Relaxed structures from a DFT study of WF6 adsorbed on hydroxylated β-Ga2O3(010), with 5.8 terminal OH and 5.8 bridging OH per nm²

They can include metastable forms and reference structures, such as a clean host or a free molecule. Learned potentials proposed many of the starting structures, and made any amorphous part.

A slab (F6Ga48H32O88W), relaxed in r2SCAN+rVV10 with the first 64 atoms held:
175
Lattice="11.595 0 0 -2.9132 11.8541 0 0 0 33" pbc="T T F"
H 0.086 2.013 5
H 5.877 2.017 5.003
H 3.481 5.823 5.08
H 9.279 5.826 5.08
H 0.776 6.104 5.14
H 6.575 6.106 5.142
H 3.143 9.469 5.338
H 8.938 9.467 5.337
O 2.661 6.245 5.365
O 8.458 6.245 5.366
O -0.102 5.953 5.536
O 5.697 5.956 5.538
O 2.764 10.25 5.752
O 8.56 10.249 5.751
O -0.211 1.915 5.909
O 5.583 1.913 5.912
H -0.789 7.461 6.334
H 5.008 7.463 6.335
H 4.661 0.448 6.402
H 10.461 0.448 6.402
H -1.98 11.414 6.382
H 3.818 11.414 6.382
H 4.384 3.201 6.571
H 10.173 3.206 6.567
Ga 0.117 4.928 7.009
Ga 5.914 4.929 7.009
Ga 2.827 6.977 6.999
Ga 8.624 6.977 7
O 1.466 0.061 7.066
O 7.263 0.061 7.067
O -1.32 7.886 7.054
O 4.476 7.888 7.054
O 1.3 11.826 7.138
O 7.098 11.827 7.137
O 1.547 3.789 7.156
O 7.344 3.789 7.156
O 4.306 3.982 7.152
O 10.102 3.982 7.155
O 1.374 8.075 7.207
O 7.172 8.075 7.207
Ga 1.709 9.922 7.244
Ga 7.506 9.922 7.244
Ga 1.116 1.959 7.26
Ga 6.912 1.959 7.261
Ga 2.921 4.041 8.534
Ga 8.717 4.042 8.535
Ga 4.236 1.048 8.644
Ga 10.034 1.049 8.644
O 2.686 2.036 8.598
O 8.483 2.036 8.598
O 0.06 5.902 8.586
O 5.857 5.903 8.587
O 2.857 5.961 8.554
O 8.654 5.961 8.554
Ga -0.029 7.827 8.558
Ga 5.768 7.827 8.558
O 0.17 9.835 8.603
O 5.967 9.835 8.604
Ga -1.381 10.825 8.586
Ga 4.416 10.825 8.587
O 2.834 9.941 8.747
O 8.632 9.941 8.747
O 0.025 1.931 8.768
O 5.823 1.93 8.769
O 9.943 3.972 10.049
O -1.289 7.873 10.043
O 1.546 3.852 10.131
O 7.333 3.853 10.137
O 4.146 3.991 10.053
Ga -0.038 4.828 10.063
Ga 5.758 4.852 10.082
Ga 2.9 6.992 10.085
Ga 8.694 7.003 10.074
O 4.507 7.875 10.054
O 1.331 8.005 10.134
O 7.125 8.013 10.141
O 4.396 11.824 10.148
O 4.279 0.043 10.19
O 10.069 0.052 10.188
Ga 1.337 1.871 10.215
Ga 7.12 1.879 10.222
Ga 1.549 9.986 10.203
Ga 7.341 9.992 10.205
O -1.396 11.815 10.15
O 2.775 2.051 11.644
Ga 2.978 4.048 11.574
Ga 8.777 4.045 11.566
O 0.052 5.879 11.569
O 5.844 5.901 11.596
O 2.839 5.975 11.624
O 8.607 5.956 11.591
Ga -0.113 7.789 11.565
Ga 5.67 7.821 11.585
O 0.091 9.786 11.639
O 5.888 9.809 11.639
Ga 4.348 1.055 11.741
Ga 10.15 1.086 11.719
O 0.174 1.932 11.732
O 5.963 1.918 11.744
O 8.564 2.066 11.662
O 2.714 9.924 11.731
O 8.509 9.952 11.727
Ga -1.471 10.81 11.699
Ga 4.316 10.813 11.685
O 4.279 3.974 12.999
O 10.078 4.008 13.011
O -1.404 7.828 13.012
Ga 0.087 4.876 13.094
Ga 5.853 4.866 13.107
Ga 8.609 6.943 13.142
O 4.446 7.853 13.101
O 7.089 7.986 13.143
O 10.066 0.062 13.244
Ga 1.418 1.884 13.241
O 1.644 3.9 13.174
O 7.419 3.901 13.189
Ga 2.849 6.979 13.175
O 1.254 7.917 13.15
Ga 1.408 9.929 13.19
Ga 7.269 10.004 13.207
O -1.438 11.812 13.249
O 4.333 11.832 13.248
O 4.267 0.003 13.257
Ga 7.189 1.909 13.266
Ga 3.234 3.95 14.549
Ga 9.002 3.988 14.533
Ga -0.316 7.83 14.542
O 5.85 9.778 14.546
O 0.026 1.978 14.626
O 2.781 2.112 14.592
O 8.567 2.148 14.648
O 0.107 5.941 14.614
O 5.811 5.972 14.58
Ga 5.703 7.89 14.558
O 0.046 9.671 14.585
O 5.823 1.929 14.658
O 2.864 5.856 14.696
O 8.604 5.873 14.679
O 2.727 9.786 14.662
O 8.559 9.897 14.713
Ga 4.331 10.715 14.69
Ga 4.206 1 14.829
Ga 10.017 1.039 14.816
Ga -1.39 10.799 14.806
H 5.71 2.711 15.244
H 0.016 2.722 15.252
H -0.355 5.453 15.338
H 3.351 6.302 15.41
H 9.127 6.399 15.369
H 2.187 10.086 15.42
H 5.959 5.615 15.471
H 8.022 10.203 15.474
O 4.447 3.764 15.927
O 10.312 4.034 15.884
O -1.415 7.47 15.991
F 4.377 7.777 15.969
F 6.73 7.896 16.212
O 10.297 0.016 16.278
O 1.635 11.811 16.286
O -1.119 11.571 16.403
H -1.837 8.201 16.451
O 4.199 11.43 16.457
H 4.533 4.432 16.617
H 3.229 11.645 16.64
H 1.013 0.187 16.715
H 10.01 4.167 16.787
H 0.8 11.65 16.76
H 6.649 11.806 16.894
H 4.53 10.697 17.076
F 5.645 5.899 17.286
O 5.231 9.467 17.743
W 5.458 7.76 17.899
F 3.677 7.22 18.149
F 7.231 7.64 18.475
F 5.303 7.672 19.745

A slab (Ga48H32O88), relaxed in r2SCAN+rVV10 with the first 64 atoms held:
168
Lattice="11.595 0 0 -2.9132 11.8541 0 0 0 29" pbc="T T F"
H 0.086 2.013 5
H 5.877 2.017 5.003
H 3.481 5.823 5.08
H 9.279 5.826 5.08
H 0.776 6.104 5.14
H 6.575 6.106 5.142
H 3.143 9.469 5.338
H 8.938 9.467 5.337
O 2.661 6.245 5.365
O 8.458 6.245 5.366
O -0.102 5.953 5.536
O 5.697 5.956 5.538
O 2.764 10.25 5.752
O 8.56 10.249 5.751
O -0.211 1.915 5.909
O 5.583 1.913 5.912
H -0.789 7.461 6.334
H 5.008 7.463 6.335
H 4.661 0.448 6.402
H 10.461 0.448 6.402
H -1.98 11.414 6.382
H 3.818 11.414 6.382
H 4.384 3.201 6.571
H 10.173 3.206 6.567
Ga 0.117 4.928 7.009
Ga 5.914 4.929 7.009
Ga 2.827 6.977 6.999
Ga 8.624 6.977 7
O 1.466 0.061 7.066
O 7.263 0.061 7.067
O -1.32 7.886 7.054
O 4.476 7.888 7.054
O 1.3 11.826 7.138
O 7.098 11.827 7.137
O 1.547 3.789 7.156
O 7.344 3.789 7.156
O 4.306 3.982 7.152
O 10.102 3.982 7.155
O 1.374 8.075 7.207
O 7.172 8.075 7.207
Ga 1.709 9.922 7.244
Ga 7.506 9.922 7.244
Ga 1.116 1.959 7.26
Ga 6.912 1.959 7.261
Ga 2.921 4.041 8.534
Ga 8.717 4.042 8.535
Ga 4.236 1.048 8.644
Ga 10.034 1.049 8.644
O 2.686 2.036 8.598
O 8.483 2.036 8.598
O 0.06 5.902 8.586
O 5.857 5.903 8.587
O 2.857 5.961 8.554
O 8.654 5.961 8.554
Ga -0.029 7.827 8.558
Ga 5.768 7.827 8.558
O 0.17 9.835 8.603
O 5.967 9.835 8.604
Ga -1.381 10.825 8.586
Ga 4.416 10.825 8.587
O 2.834 9.941 8.747
O 8.632 9.941 8.747
O 0.025 1.931 8.768
O 5.823 1.93 8.769
O 1.541 3.85 10.123
O 7.331 3.85 10.136
O 4.151 3.975 10.05
O 9.938 3.983 10.053
Ga -0.041 4.833 10.065
Ga 5.755 4.844 10.068
Ga 2.907 7.022 10.052
Ga 8.705 6.988 10.089
O -1.285 7.875 10.06
O 4.521 7.878 10.053
O 1.333 8.017 10.127
O 7.146 8.004 10.143
O -1.398 11.827 10.139
O 10.084 0.044 10.186
O 4.265 0.056 10.206
Ga 1.324 1.875 10.215
Ga 7.116 1.863 10.227
Ga 1.552 9.998 10.204
Ga 7.351 9.988 10.242
O 4.4 11.814 10.156
Ga 2.966 4.05 11.552
Ga 8.755 4.035 11.559
O 0.048 5.89 11.569
O 5.887 5.91 11.566
O 2.839 5.965 11.555
O 8.657 5.971 11.631
Ga -0.106 7.81 11.572
Ga 5.725 7.834 11.574
O 0.102 9.796 11.644
O 5.908 9.777 11.634
Ga 10.136 1.073 11.718
O 5.937 1.916 11.743
O 0.147 1.957 11.724
O 2.773 2.075 11.669
O 8.55 2.051 11.652
O 2.72 9.961 11.728
Ga -1.468 10.817 11.678
Ga 4.361 10.795 11.701
Ga 4.329 1.05 11.775
O 8.538 9.913 11.758
O 10.052 3.977 13.01
O 4.239 4.107 13.018
O 1.59 3.914 13.148
Ga 0.036 4.881 13.083
Ga 5.87 4.892 13.073
Ga 2.905 6.948 13.09
O 4.503 7.781 13.076
O 1.341 7.917 13.069
O 1.504 0.016 13.183
O 10.061 0.038 13.229
Ga 1.382 1.921 13.234
O 7.392 3.868 13.153
Ga 8.712 6.967 13.192
O -1.271 7.781 13.155
O 7.146 7.942 13.249
Ga 1.461 9.984 13.2
O 4.259 0.034 13.334
Ga 7.125 1.87 13.275
O 4.323 11.807 13.264
Ga 7.434 9.975 13.388
Ga 8.961 3.934 14.5
Ga 3.184 4.039 14.537
Ga 0.1 7.804 14.532
O 0.079 9.676 14.539
O 5.669 1.976 14.592
O 8.511 2.123 14.647
O 2.74 2.246 14.641
O -0.087 5.879 14.648
O 2.791 5.918 14.639
Ga 5.63 7.874 14.581
O 5.896 9.743 14.559
O 2.815 9.763 14.601
O 0.017 1.907 14.693
O 8.554 5.829 14.715
O 5.961 5.886 14.659
Ga -1.391 10.756 14.694
Ga 9.971 0.984 14.799
O 8.61 9.997 14.837
Ga 4.397 10.729 14.758
Ga 4.03 0.958 14.935
H 7.592 5.886 14.941
H -0.096 2.716 15.227
H 5.755 2.656 15.276
H 5.389 5.413 15.33
H 2.509 9.147 15.299
H -0.534 5.358 15.363
H 2.327 6.418 15.364
O 2.376 0.031 15.926
O 10.269 3.971 15.881
O 4.449 4.128 15.935
O 1.393 7.715 15.925
H 1.829 0.816 16.072
H 7.328 11.102 16.239
O 4.923 7.706 16.253
O 9.8 0.106 16.364
O 4.212 11.446 16.43
H 5.915 0.132 16.581
O 4.864 0.449 16.586
H 4.13 4.531 16.748
H 5.082 11.816 16.691
H 9.94 3.844 16.774
H 1.115 7.906 16.823
H 5.048 8.516 16.755
H 1.386 11.663 17.034
